Relaxed structures from a DFT study of Cl substituting for Ni at the coincidence interface of Pnma NiSi(010) with Ta-terminated WC-type TaN(0001)

They can include metastable forms and reference structures, such as a clean host or a free molecule. Learned potentials proposed many of the starting structures, and made any amorphous part.

A periodic cell (ClN57Ni71Si72Ta76), relaxed in r2SCAN with the first 58 atoms held:
277
Lattice="5.1101 5.5699 0 -15.3303 11.1397 0 -0.7997 1.3897 23.2833" pbc="T T T"
Ni -5.706 10.782 0.133
Si 3.203 4.311 0.188
Ni 1.537 6.147 0.25
Si -11.714 9.911 0.244
Ni -13.407 11.469 0.21
Si -9.02 13.521 0.212
Ni -1.057 0.913 0.331
Si 0.641 2.353 0.281
Si -1.726 4.547 0.31
Si -9.802 7.371 0.289
Si -7.123 8.72 0.261
Ni -8.191 11.133 0.304
Ni -10.764 12.067 0.304
Ni -5.947 6.6 0.428
Ni -0.877 6.773 0.406
Si -4.217 8.342 0.368
Si -1.801 9.191 0.352
Ni -3.2 11.145 0.428
Ni -3.438 6.082 0.469
Si 0.846 8.458 0.471
N -1.903 2.437 19.924
N 2.139 5.364 19.903
N 0.242 7.666 19.917
N -12.416 11.509 19.925
N -9.488 11.824 19.906
N -6.497 12.125 19.926
N -14.309 13.854 19.919
N -11.359 14.149 19.904
N -8.415 14.457 19.9
N -10.294 16.795 19.917
N -3.801 4.75 19.964
N -0.84 5.051 19.951
N -5.695 7.109 19.98
N -2.747 7.384 19.996
N -10.554 9.184 19.959
N -7.588 9.476 19.951
N -4.634 9.766 19.971
N -1.7 10.045 20.001
N -3.565 12.411 19.983
Ta 1.862 7.042 21.324
Ta -7.904 11.197 21.326
Ta -9.766 13.466 21.331
Ta -0.34 1.745 21.382
Ta 0.819 4.392 21.363
Ta -4.139 6.348 21.449
Ta -1.116 6.737 21.421
Ta -5.986 8.781 21.414
Ta -0.087 9.301 21.376
Ta -4.951 11.445 21.409
Ta -12.706 13.131 21.354
Ta -6.839 13.784 21.362
Ta -11.604 15.769 21.408
Ta -8.736 16.132 21.385
Ta -2.147 4.115 21.474
Ta -7.13 6.185 21.466
Ta -8.928 8.512 21.467
Ta -3.072 9.076 21.471
Ta -10.824 10.837 21.452
Ni -10.816 14.211 1.743
Si -9.98 16.36 1.741
Si -7.175 12.474 1.819
Si -12.525 12.709 1.826
Ni -0.806 3.132 1.944
Ni 1.751 3.703 1.891
Si 0.111 5.327 1.926
Si -9.862 10.748 1.913
Ni -8.233 14.823 1.859
Si 2.598 7.201 1.955
Ni -10.786 8.616 1.966
Si -4.999 5.374 2.1
Si -7.467 6.961 2.12
Ni -5.771 8.605 2.129
Ni -3.279 3.879 2.152
Si -2.381 7.149 2.159
Ni -0.68 8.688 2.232
Ni -8.245 9.202 2.182
Si -4.867 10.791 2.183
Ni -3.212 9.299 2.253
Si 3.453 4.288 3.448
Ni -0.803 0.912 3.45
Si 0.88 2.41 3.529
Ni -13.529 11.375 3.491
Ni -10.933 12.092 3.479
Si -9.247 13.595 3.494
Ni 1.747 5.824 3.591
Si -11.812 9.896 3.564
Ni -8.38 11.411 3.625
Si -1.66 4.367 3.716
Si -9.317 7.993 3.721
Ni -3.361 5.866 3.8
Ni -0.794 6.535 3.761
Si 0.907 8.036 3.777
Si -6.722 9.862 3.79
Ni -3.343 11.397 3.842
Ni -5.878 12.073 3.751
Ni -5.899 6.532 3.886
Si -4.239 8.048 3.851
Si -1.637 9.939 3.858
Si -12.568 12.636 5.145
Ni -10.911 14.178 5.149
Si -10.059 16.359 5.127
Ni -0.691 3.003 5.248
Ni 1.88 3.677 5.191
Si -10.054 10.832 5.222
Ni -8.358 14.866 5.207
Si 0.2 5.171 5.286
Si 2.735 7.059 5.25
Ni -10.933 8.635 5.313
Si -7.51 12.697 5.303
Ni -3.258 3.707 5.436
Ni -8.386 9.31 5.364
Si -4.917 5.242 5.508
Si -7.531 7.144 5.482
Si -2.423 7.127 5.475
Ni -5.823 8.64 5.542
Ni -0.71 8.627 5.457
Ni -3.273 9.308 5.507
Si -4.983 10.804 5.465
Ni -0.773 0.891 6.819
Ni -13.559 11.375 6.817
Si 0.937 2.403 6.866
Ni 1.781 5.746 6.929
Ni -0.747 6.452 6.931
Ni -8.523 11.439 6.94
Ni -11.027 12.09 6.881
Si -9.365 13.647 6.878
Si -11.865 15.367 6.887
Si -1.632 4.276 6.987
Si -9.428 8.038 7.034
Si -11.86 9.884 6.956
Ni -5.93 6.565 7.107
Si 0.866 7.967 7.075
Si -6.87 9.913 7.139
Ni -3.404 11.407 7.107
Ni -5.99 12.112 7.075
Ni -3.301 5.84 7.203
Si -4.181 8.04 7.235
Si -1.709 9.912 7.155
Ni -0.65 2.927 8.474
Si 2.796 6.922 8.528
Ni -8.386 14.935 8.538
Si -10.104 16.397 8.472
Ni -3.231 3.621 8.594
Ni 1.895 3.611 8.566
Si 0.199 5.137 8.625
Ni -8.494 9.238 8.649
Si -10.081 10.903 8.606
Si -12.602 12.559 8.56
Si -7.693 12.736 8.628
Ni -10.894 14.143 8.601
Si -4.981 5.269 8.708
Si -7.602 7.13 8.785
Ni -11.072 8.653 8.778
Ni -5.88 8.656 8.778
Ni -0.685 8.68 8.768
Si -5.003 10.924 8.751
Si -1.938 6.637 8.875
Ni -3.29 9.349 8.9
Ni -13.728 11.374 10.208
Ni 1.915 5.536 10.382
Ni -5.989 6.642 10.396
Ni -11.132 12.104 10.37
Si 1.183 2.396 10.466
Si 4.229 5.953 10.53
Si -9.848 7.698 10.521
Si -4.268 7.984 10.544
Si -12.056 9.908 10.536
Ni -6.529 11.968 10.515
Si -12.066 14.642 10.494
Si -9.536 14.707 10.507
Ni -2.27 2.218 10.572
Si -0.728 3.684 10.589
Si 0.476 7.732 10.566
Si -7.333 9.687 10.593
Si -1.602 10.051 10.555
Ni -3.288 11.579 10.584
Si -8.843 12.167 10.647
Ni -0.616 5.793 10.66
Ni -2.033 7.822 10.737
Ni -9.715 9.946 10.692
Ni -5.084 9.995 10.754
Cl -3.678 4.853 11.168
Ta -0.293 1.739 12.668
Ta 0.782 4.383 12.702
Ta 1.814 6.995 12.738
Ta -3.048 9.182 12.746
Ta -13.733 10.485 12.716
Ta -12.661 13.147 12.652
Ta -9.714 13.461 12.749
Ta -6.69 13.79 12.678
Ta -11.632 15.819 12.737
Ta -2.135 4.091 12.763
Ta -7.011 6.128 12.769
Ta -4.051 6.519 12.776
Ta -1.097 6.791 12.849
Ta -8.8 8.499 12.767
Ta -5.956 8.773 12.77
Ta -0.066 9.38 12.759
Ta -10.762 10.895 12.776
Ta -7.817 11.154 12.781
Ta -4.889 11.486 12.78
N -1.906 2.426 14.176
N 1.057 2.718 14.161
N -3.794 4.791 14.22
N -0.817 5.073 14.21
N 2.127 5.351 14.193
N -8.614 6.834 14.238
N -5.652 7.124 14.233
N -2.724 7.45 14.236
N 0.251 7.722 14.239
N -10.488 9.178 14.187
N -7.521 9.474 14.238
N -4.616 9.786 14.22
N -1.646 10.068 14.228
N -12.391 11.499 14.182
N -9.414 11.808 14.228
N -6.464 12.124 14.212
N -11.329 14.146 14.168
N -8.334 14.444 14.184
N -10.237 16.79 14.161
Ta -0.301 1.74 15.592
Ta -2.185 4.093 15.632
Ta 0.773 4.378 15.607
Ta 1.853 7.025 15.622
Ta -8.902 8.494 15.646
Ta -0.032 9.376 15.649
Ta -13.751 10.539 15.603
Ta -10.79 10.832 15.629
Ta -7.826 11.136 15.642
Ta -12.677 13.172 15.591
Ta -9.715 13.473 15.615
Ta -6.75 13.774 15.611
Ta -11.601 15.814 15.604
Ta -7.023 6.152 15.662
Ta -4.067 6.444 15.657
Ta -1.114 6.735 15.664
Ta -5.947 8.789 15.659
Ta -2.997 9.086 15.657
Ta -4.87 11.432 15.653
N 2.117 5.357 17.048
N -14.292 13.861 17.04
N -11.338 14.154 17.041
N -8.373 14.454 17.049
N -10.258 16.794 17.043
N -1.913 2.433 17.059
N -3.802 4.776 17.091
N -0.844 5.065 17.078
N -5.683 7.12 17.108
N -2.732 7.417 17.107
N 0.234 7.711 17.084
N -10.526 9.177 17.073
N -7.565 9.469 17.089
N -4.606 9.764 17.101
N -1.653 10.055 17.108
N -12.411 11.515 17.051
N -9.452 11.812 17.065
N -6.487 12.116 17.075
N -3.529 12.406 17.102
Ta -0.316 1.746 18.49
Ta -2.195 4.087 18.531
Ta 0.765 4.38 18.498
Ta -1.125 6.721 18.535
Ta 1.844 7.02 18.491
Ta -8.925 8.496 18.541
Ta -5.967 8.781 18.543
Ta -0.048 9.36 18.532
Ta -10.814 10.833 18.518
Ta -7.852 11.132 18.504
Ta -4.891 11.426 18.536
Ta -12.695 13.177 18.484
Ta -9.74 13.476 18.482
Ta -6.776 13.776 18.506
Ta -11.616 15.816 18.491
Ta -8.659 16.111 18.494
Ta -7.045 6.142 18.56
Ta -4.084 6.429 18.554
Ta -3.009 9.07 18.561

A periodic cell (ClN57Ni71Si72Ta76), relaxed in r2SCAN with the first 58 atoms held:
277
Lattice="5.1101 5.5699 0 -15.3303 11.1397 0 -0.7997 1.3897 23.2833" pbc="T T T"
Ni -5.706 10.782 0.133
Si 3.203 4.311 0.188
Ni 1.537 6.147 0.25
Si -11.714 9.911 0.244
Ni -13.407 11.469 0.21
Si -9.02 13.521 0.212
Ni -1.057 0.913 0.331
Si 0.641 2.353 0.281
Si -1.726 4.547 0.31
Si -9.802 7.371 0.289
Si -7.123 8.72 0.261
Ni -8.191 11.133 0.304
Ni -10.764 12.067 0.304
Ni -5.947 6.6 0.428
Ni -0.877 6.773 0.406
Si -4.217 8.342 0.368
Si -1.801 9.191 0.352
Ni -3.2 11.145 0.428
Ni -3.438 6.082 0.469
Si 0.846 8.458 0.471
N -1.903 2.437 19.924
N 2.139 5.364 19.903
N 0.242 7.666 19.917
N -12.416 11.509 19.925
N -9.488 11.824 19.906
N -6.497 12.125 19.926
N -14.309 13.854 19.919
N -11.359 14.149 19.904
N -8.415 14.457 19.9
N -10.294 16.795 19.917
N -3.801 4.75 19.964
N -0.84 5.051 19.951
N -5.695 7.109 19.98
N -2.747 7.384 19.996
N -10.554 9.184 19.959
N -7.588 9.476 19.951
N -4.634 9.766 19.971
N -1.7 10.045 20.001
N -3.565 12.411 19.983
Ta 1.862 7.042 21.324
Ta -7.904 11.197 21.326
Ta -9.766 13.466 21.331
Ta -0.34 1.745 21.382
Ta 0.819 4.392 21.363
Ta -4.139 6.348 21.449
Ta -1.116 6.737 21.421
Ta -5.986 8.781 21.414
Ta -0.087 9.301 21.376
Ta -4.951 11.445 21.409
Ta -12.706 13.131 21.354
Ta -6.839 13.784 21.362
Ta -11.604 15.769 21.408
Ta -8.736 16.132 21.385
Ta -2.147 4.115 21.474
Ta -7.13 6.185 21.466
Ta -8.928 8.512 21.467
Ta -3.072 9.076 21.471
Ta -10.824 10.837 21.452
Ni -10.8 14.217 1.741
Si -9.953 16.367 1.744
Si -7.14 12.465 1.819
Si -12.504 12.708 1.826
Ni -0.767 3.14 1.939
Ni 1.785 3.709 1.893
Si 0.151 5.334 1.92
Si 2.626 7.213 1.945
Si -9.836 10.754 1.92
Ni -8.214 14.82 1.864
Ni -10.757 8.621 1.97
Ni -3.231 3.896 2.13
Si -4.964 5.375 2.088
Si -7.438 6.974 2.125
Si -2.34 7.166 2.143
Ni -5.735 8.618 2.126
Ni -0.637 8.698 2.213
Ni -8.204 9.221 2.195
Si -4.829 10.801 2.183
Ni -3.172 9.314 2.256
Ni -0.755 0.932 3.443
Si 3.491 4.305 3.448
Si 0.932 2.433 3.542
Ni -13.49 11.393 3.503
Ni -10.903 12.095 3.488
Si -9.216 13.59 3.495
Ni 1.806 5.86 3.609
Si -11.779 9.898 3.568
Ni -8.335 11.41 3.645
Si -1.571 4.408 3.688
Ni -0.711 6.566 3.734
Si -9.267 8.001 3.726
Ni -3.28 5.884 3.779
Si -4.174 8.058 3.845
Si 0.984 8.075 3.761
Si -6.665 9.865 3.809
Si -1.556 9.944 3.848
Ni -5.825 12.077 3.76
Ni -5.826 6.546 3.864
Ni -3.277 11.399 3.853
Si -10.01 16.38 5.125
Ni -0.603 3.078 5.237
Ni 1.936 3.723 5.21
Si 2.835 7.128 5.229
Si -10.023 10.825 5.224
Si -12.526 12.674 5.157
Ni -10.861 14.197 5.15
Ni -8.315 14.871 5.196
Si 0.287 5.269 5.329
Ni -10.876 8.637 5.324
Si -7.453 12.703 5.308
Ni -3.125 3.758 5.403
Si -4.815 5.235 5.45
Si -2.276 7.14 5.431
Si -7.417 7.165 5.448
Ni -0.576 8.636 5.449
Ni -8.326 9.302 5.382
Ni -3.158 9.306 5.479
Si -4.889 10.808 5.464
Ni -5.722 8.648 5.557
Ni -0.696 0.958 6.811
Ni -13.516 11.419 6.807
Si 0.938 2.508 6.921
Ni 1.923 5.873 6.928
Si -11.844 9.901 6.944
Ni -8.479 11.383 6.908
Ni -10.991 12.091 6.906
Si -9.339 13.636 6.869
Si -11.803 15.424 6.875
Si -1.461 4.373 6.982
Ni -0.602 6.558 7.033
Ni -3.217 11.367 7.023
Ni -3.184 5.849 7.109
Ni -5.748 6.501 7.086
Si -9.325 8.049 7.073
Si 1.072 8.078 7.113
Ni -5.867 12.119 7.081
Si -4.045 8.028 7.171
Si -6.743 9.944 7.161
Si -1.509 9.868 7.164
Si -7.618 12.692 8.45
Si -10.03 16.422 8.429
Si -12.613 12.652 8.516
Ni -8.357 14.899 8.518
Ni 1.979 3.713 8.561
Si -7.392 7.122 8.57
Si 3.005 7.083 8.595
Si -10.054 10.801 8.6
Ni -10.884 14.207 8.595
Ni -0.495 3.254 8.663
Ni -3.006 3.781 8.713
Si 0.49 5.399 8.728
Si -2.119 7.034 8.748
Ni -11.006 8.647 8.726
Ni -5.655 8.64 8.684
Ni -8.313 9.257 8.664
Si -4.743 10.865 8.668
Si -4.797 5.292 8.816
Ni -0.47 8.653 8.82
Ni -3.111 9.288 8.855
Ni -13.699 11.445 10.145
Ni 2.27 5.621 10.404
Ni -3.202 5.733 10.405
Ni -5.901 6.704 10.427
Ni -3.32 11.495 10.368
Ni -11.318 12.24 10.375
Si 0.836 2.554 10.468
Si -1.157 4.725 10.504
Si -4.202 8.086 10.549
Ni -7.59 13.361 10.525
Si -12.114 14.592 10.508
Si -9.517 14.769 10.471
Ni -1.763 2.476 10.646
Si 4.478 6.011 10.595
Ni 0.097 6.687 10.56
Si -12.034 9.983 10.576
Si -1.48 10.096 10.627
Si -9.175 11.857 10.64
Si -5.124 13.004 10.607
Si -7.761 8.103 10.681
Si 1.132 8.78 10.665
Ni -9.698 9.65 10.69
Ni -2.006 7.926 10.786
Cl -6.328 10.445 11.004
Ta 0.705 4.41 12.647
Ta -12.754 13.186 12.646
Ta 1.773 7 12.695
Ta -5.95 8.746 12.729
Ta -13.829 10.548 12.7
Ta -7.881 11.175 12.741
Ta -9.759 13.483 12.699
Ta -11.678 15.839 12.744
Ta -0.373 1.77 12.793
Ta -2.331 4.095 12.754
Ta -7.088 6.132 12.784
Ta -4.126 6.438 12.752
Ta -1.202 6.637 12.768
Ta -3.062 9.152 12.772
Ta -0.148 9.348 12.78
Ta -10.817 10.928 12.776
Ta -4.912 11.397 12.782
Ta -6.7 13.805 12.775
Ta -8.931 8.511 12.88
N -1.966 2.419 14.189
N 1.004 2.735 14.173
N -3.876 4.776 14.226
N -0.896 5.038 14.198
N 2.068 5.363 14.16
N -5.716 7.111 14.235
N -2.781 7.414 14.211
N 0.172 7.673 14.19
N -10.522 9.204 14.25
N -7.576 9.467 14.243
N -4.64 9.742 14.244
N -1.707 10.062 14.246
N -12.436 11.518 14.172
N -9.448 11.825 14.219
N -6.494 12.125 14.23
N -11.378 14.156 14.156
N -8.373 14.464 14.173
N -10.286 16.797 14.191
N -8.659 6.819 14.257
Ta -0.343 1.745 15.621
Ta -2.235 4.079 15.632
Ta 0.73 4.379 15.592
Ta -1.16 6.715 15.636
Ta 1.801 7.015 15.606
Ta -0.083 9.355 15.647
Ta -10.824 10.851 15.635
Ta -7.855 11.139 15.636
Ta -12.713 13.183 15.591
Ta -9.746 13.485 15.602
Ta -6.783 13.781 15.639
Ta -11.639 15.815 15.605
Ta -8.674 16.119 15.605
Ta -7.064 6.138 15.674
Ta -4.114 6.428 15.654
Ta -8.936 8.493 15.681
Ta -5.987 8.779 15.655
Ta -3.036 9.064 15.664
Ta -4.907 11.419 15.662
N 2.085 5.355 17.041
N -14.316 13.867 17.044
N -11.361 14.158 17.039
N -8.4 14.461 17.05
N -10.283 16.793 17.05
N -1.948 2.428 17.059
N -3.835 4.765 17.092
N -0.874 5.058 17.07
N -5.712 7.114 17.108
N -2.76 7.403 17.102
N 0.199 7.697 17.073
N -10.549 9.185 17.086
N -7.585 9.47 17.094
N -4.634 9.753 17.103
N -1.682 10.043 17.111
N -12.436 11.523 17.052
N -9.473 11.819 17.062
N -6.51 12.112 17.078
N -3.555 12.396 17.112
Ta -0.331 1.747 18.496
Ta -2.211 4.084 18.531
Ta 0.748 4.38 18.496
Ta -1.141 6.716 18.529
Ta 1.826 7.017 18.488
Ta -5.981 8.777 18.545
Ta -0.064 9.354 18.531
Ta -10.826 10.837 18.522
Ta -7.864 11.133 18.506
Ta -4.904 11.422 18.54
Ta -12.708 13.18 18.485
Ta -9.752 13.479 18.481
Ta -6.788 13.777 18.513
Ta -11.63 15.817 18.492
Ta -8.673 16.114 18.497
Ta -7.059 6.138 18.564
Ta -4.099 6.423 18.554
Ta -8.938 8.496 18.55
Ta -3.023 9.063 18.562

A periodic cell (N57Ni72Si72Ta76), relaxed in r2SCAN with the first 58 atoms held:
277
Lattice="5.1101 5.5699 0 -15.3303 11.1397 0 -0.7997 1.3897 23.2833" pbc="T T T"
Ni -5.706 10.782 0.133
Si 3.203 4.311 0.188
Ni 1.537 6.147 0.25
Si -11.714 9.911 0.244
Ni -13.407 11.469 0.21
Si -9.02 13.521 0.212
Ni -1.057 0.913 0.331
Si 0.641 2.353 0.281
Si -1.726 4.547 0.31
Si -9.802 7.371 0.289
Si -7.123 8.72 0.261
Ni -8.191 11.133 0.304
Ni -10.764 12.067 0.304
Ni -5.947 6.6 0.428
Ni -0.877 6.773 0.406
Si -4.217 8.342 0.368
Si -1.801 9.191 0.352
Ni -3.2 11.145 0.428
Ni -3.438 6.082 0.469
Si 0.846 8.458 0.471
N -1.903 2.437 19.924
N 2.139 5.364 19.903
N 0.242 7.666 19.917
N -12.416 11.509 19.925
N -9.488 11.824 19.906
N -6.497 12.125 19.926
N -14.309 13.854 19.919
N -11.359 14.149 19.904
N -8.415 14.457 19.9
N -10.294 16.795 19.917
N -3.801 4.75 19.964
N -0.84 5.051 19.951
N -5.695 7.109 19.98
N -2.747 7.384 19.996
N -10.554 9.184 19.959
N -7.588 9.476 19.951
N -4.634 9.766 19.971
N -1.7 10.045 20.001
N -3.565 12.411 19.983
Ta 1.862 7.042 21.324
Ta -7.904 11.197 21.326
Ta -9.766 13.466 21.331
Ta -0.34 1.745 21.382
Ta 0.819 4.392 21.363
Ta -4.139 6.348 21.449
Ta -1.116 6.737 21.421
Ta -5.986 8.781 21.414
Ta -0.087 9.301 21.376
Ta -4.951 11.445 21.409
Ta -12.706 13.131 21.354
Ta -6.839 13.784 21.362
Ta -11.604 15.769 21.408
Ta -8.736 16.132 21.385
Ta -2.147 4.115 21.474
Ta -7.13 6.185 21.466
Ta -8.928 8.512 21.467
Ta -3.072 9.076 21.471
Ta -10.824 10.837 21.452
Ni -10.811 14.221 1.743
Si -9.965 16.372 1.746
Si -7.151 12.464 1.822
Si -12.517 12.716 1.824
Ni -0.782 3.152 1.945
Ni 1.769 3.72 1.891
Si 0.136 5.348 1.932
Si 2.612 7.222 1.949
Si -9.849 10.75 1.919
Ni -8.227 14.825 1.86
Ni -10.771 8.617 1.971
Ni -3.25 3.903 2.141
Si -4.974 5.386 2.101
Si -7.454 6.968 2.123
Ni -5.748 8.613 2.127
Si -2.356 7.163 2.154
Ni -0.653 8.707 2.222
Ni -8.222 9.211 2.194
Si -4.841 10.797 2.186
Ni -3.184 9.313 2.258
Ni -0.777 0.945 3.444
Si 3.467 4.32 3.446
Si 0.911 2.446 3.543
Ni -13.513 11.401 3.498
Ni -10.926 12.096 3.483
Si -9.238 13.592 3.488
Ni 1.782 5.878 3.616
Si -11.804 9.899 3.561
Ni -8.358 11.407 3.637
Si -1.602 4.422 3.701
Si -9.283 7.991 3.731
Ni -3.313 5.895 3.809
Ni -0.739 6.582 3.753
Si 0.949 8.097 3.783
Si -6.69 9.86 3.806
Ni -5.844 12.071 3.762
Ni -5.858 6.551 3.871
Si -4.197 8.069 3.859
Si -1.583 9.946 3.866
Ni -3.298 11.398 3.86
Si -12.56 12.688 5.148
Ni -10.89 14.207 5.14
Si -10.035 16.39 5.122
Ni -0.629 3.093 5.246
Ni 1.911 3.737 5.212
Si 2.807 7.151 5.237
Si -10.057 10.815 5.21
Ni -8.348 14.877 5.188
Si 0.259 5.283 5.341
Ni -10.907 8.629 5.317
Si -7.494 12.708 5.291
Ni -3.176 3.784 5.423
Ni -8.358 9.296 5.382
Si -4.879 5.288 5.514
Si -7.448 7.137 5.499
Si -2.317 7.16 5.46
Ni -0.623 8.671 5.493
Ni -3.197 9.311 5.521
Si -4.907 10.806 5.474
Ni -5.765 8.641 5.554
Ni -0.717 0.965 6.81
Ni -13.544 11.431 6.805
Si 0.92 2.516 6.923
Ni 1.9 5.88 6.932
Si -11.893 9.884 6.933
Ni -8.532 11.398 6.883
Ni -11.035 12.095 6.875
Si -9.377 13.64 6.859
Si -11.824 15.431 6.873
Si -1.496 4.397 6.986
Ni -3.239 5.864 7.119
Ni -0.642 6.572 7.052
Si -9.362 8.021 7.064
Si 1.038 8.078 7.119
Si -6.8 9.945 7.123
Ni -3.273 11.396 7.12
Ni -5.926 12.117 7.055
Ni -5.843 6.551 7.214
Si -4.151 8.066 7.242
Si -1.577 9.899 7.218
Si -7.671 12.688 8.444
Si -10.051 16.429 8.431
Si -12.62 12.645 8.534
Ni -8.394 14.902 8.518
Ni 1.961 3.717 8.566
Si 2.987 7.094 8.594
Ni -8.423 9.328 8.602
Si -10.166 10.803 8.568
Ni -10.905 14.202 8.589
Ni -0.513 3.269 8.658
Ni -3.031 3.78 8.694
Si 0.473 5.419 8.739
Si -2.202 7.051 8.749
Ni -11.048 8.599 8.707
Si -4.864 10.932 8.701
Si -4.833 5.271 8.846
Si -7.553 7.172 8.82
Ni -0.517 8.636 8.826
Ni -5.846 8.723 8.824
Ni -3.202 9.323 8.89
Ni -13.711 11.453 10.157
Ni -11.223 12.142 10.346
Ni 2.229 5.635 10.402
Ni -3.223 5.676 10.43
Ni -5.93 6.629 10.435
Si 0.829 2.564 10.458
Si -1.153 4.735 10.51
Ni -7.602 13.333 10.533
Si -12.127 14.591 10.498
Si -9.556 14.75 10.473
Ni -1.759 2.484 10.64
Si 4.443 6.008 10.578
Ni 0.057 6.733 10.572
Si -4.336 8.133 10.615
Si -12.108 9.961 10.589
Si -1.515 10.055 10.635
Ni -3.309 11.561 10.572
Si -9.049 11.727 10.574
Si -5.257 12.839 10.634
Si 1.151 8.798 10.66
Si -7.467 9.468 10.652
Ni -9.85 9.581 10.693
Ni -2.121 7.898 10.788
Ni -5.337 10.231 10.757
Ta 0.72 4.401 12.643
Ta -12.722 13.166 12.623
Ta 1.789 6.994 12.689
Ta -13.801 10.532 12.707
Ta -7.792 11.16 12.726
Ta -9.695 13.435 12.68
Ta -11.653 15.819 12.726
Ta -0.352 1.758 12.779
Ta -2.309 4.085 12.758
Ta -7.032 6.114 12.801
Ta -4.113 6.451 12.757
Ta -1.205 6.644 12.772
Ta -8.847 8.451 12.766
Ta -5.982 8.75 12.771
Ta -3.067 9.159 12.781
Ta -0.126 9.331 12.772
Ta -10.773 10.908 12.77
Ta -6.663 13.805 12.772
Ta -4.866 11.449 12.866
N -11.347 14.139 14.136
N -1.948 2.409 14.184
N 1.025 2.726 14.162
N -3.859 4.768 14.223
N -0.881 5.035 14.196
N 2.087 5.354 14.15
N -2.768 7.415 14.217
N 0.186 7.667 14.191
N -10.474 9.194 14.222
N -7.549 9.465 14.217
N -12.405 11.506 14.161
N -9.409 11.805 14.2
N -6.464 12.128 14.238
N -8.348 14.455 14.166
N -10.265 16.786 14.181
N -8.619 6.822 14.281
N -5.687 7.106 14.25
N -4.634 9.757 14.26
N -1.689 10.048 14.254
Ta -0.326 1.737 15.612
Ta -2.221 4.072 15.63
Ta 0.746 4.371 15.585
Ta -1.146 6.71 15.637
Ta 1.817 7.007 15.601
Ta -0.068 9.349 15.646
Ta -10.798 10.84 15.624
Ta -7.835 11.136 15.631
Ta -12.692 13.174 15.578
Ta -9.724 13.476 15.591
Ta -6.762 13.779 15.634
Ta -11.622 15.806 15.594
Ta -8.655 16.111 15.6
Ta -7.045 6.138 15.683
Ta -4.097 6.423 15.657
Ta -8.911 8.495 15.656
Ta -5.968 8.778 15.665
Ta -3.022 9.063 15.669
Ta -4.885 11.422 15.684
N 2.098 5.348 17.036
N -12.421 11.519 17.044
N -14.304 13.861 17.038
N -11.348 14.152 17.029
N -8.387 14.457 17.044
N -10.271 16.787 17.044
N -1.936 2.422 17.056
N -3.823 4.759 17.092
N -0.862 5.052 17.069
N -5.697 7.111 17.115
N -2.749 7.399 17.105
N 0.21 7.692 17.072
N -10.532 9.183 17.079
N -7.576 9.47 17.091
N -4.619 9.751 17.114
N -1.669 10.039 17.116
N -9.459 11.816 17.055
N -6.5 12.113 17.082
N -3.539 12.403 17.116
Ta -0.324 1.744 18.492
Ta -2.204 4.081 18.529
Ta 0.756 4.376 18.492
Ta -1.134 6.713 18.529
Ta 1.833 7.014 18.486
Ta -8.932 8.497 18.546
Ta -5.975 8.777 18.548
Ta -0.057 9.351 18.531
Ta -10.819 10.836 18.517
Ta -7.858 11.133 18.504
Ta -4.898 11.424 18.545
Ta -12.701 13.177 18.48
Ta -9.746 13.477 18.476
Ta -6.782 13.778 18.51
Ta -11.623 15.814 18.487
Ta -8.666 16.112 18.493
Ta -7.052 6.136 18.567
Ta -4.092 6.421 18.555
Ta -3.016 9.061 18.565
